Relaxed surfaces of YRu2Si2 (I4/mmm)

Miller indices refer to the conventional cell with roughly a = 4.2 Å, c = 9.5 Å. A slab's termination, or an adsorbate's site, needn't be the most stable one. Unless it was free, the lattice is the bulk crystal's, which may come from another functional.

A (001) slab with H added as an adsorbate (HRu8Si8Y4), relaxed in RPBE with the first 13 atoms held:
21
Lattice="5.9435 0 0 0 5.9435 0 0 0 24.9499" pbc="T T F"
Y 0 0 6.844
Si 2.972 0 7.673
Si 0 2.972 7.673
Ru 1.509 1.509 8.813
Ru 4.435 1.509 8.813
Ru 1.509 4.435 8.813
Ru 4.435 4.435 8.813
Si 0 0 9.929
Si 2.972 2.972 10.007
Y 2.972 0 11.225
Y 0 2.972 11.225
Si 0 0 12.443
Si 2.972 2.972 12.521
Ru 4.464 1.448 13.625
Ru 4.464 4.495 13.625
Ru 1.473 1.457 13.669
Ru 1.473 4.486 13.669
Si 2.966 0 14.819
Si 5.931 2.972 14.75
Y 3.104 2.972 15.625
H 5.542 2.972 16.312

A (001) slab with H added as an adsorbate (HRu8Si8Y4), relaxed in RPBE with the first 13 atoms held:
21
Lattice="5.9435 0 0 0 5.9435 0 0 0 24.9499" pbc="T T F"
Y 0 0 6.844
Si 2.972 0 7.673
Si 0 2.972 7.673
Ru 1.509 1.509 8.813
Ru 4.435 1.509 8.813
Ru 1.509 4.435 8.813
Ru 4.435 4.435 8.813
Si 0 0 9.929
Si 2.972 2.972 10.007
Y 2.972 0 11.225
Y 0 2.972 11.225
Si 0 0 12.443
Si 2.972 2.972 12.521
Ru 1.476 1.452 13.65
Ru 4.468 1.452 13.65
Ru 1.476 4.492 13.65
Ru 4.468 4.492 13.65
Si 2.972 0 14.824
Si 0 2.972 14.761
Y 2.972 2.972 15.609
H 0 2.972 16.344
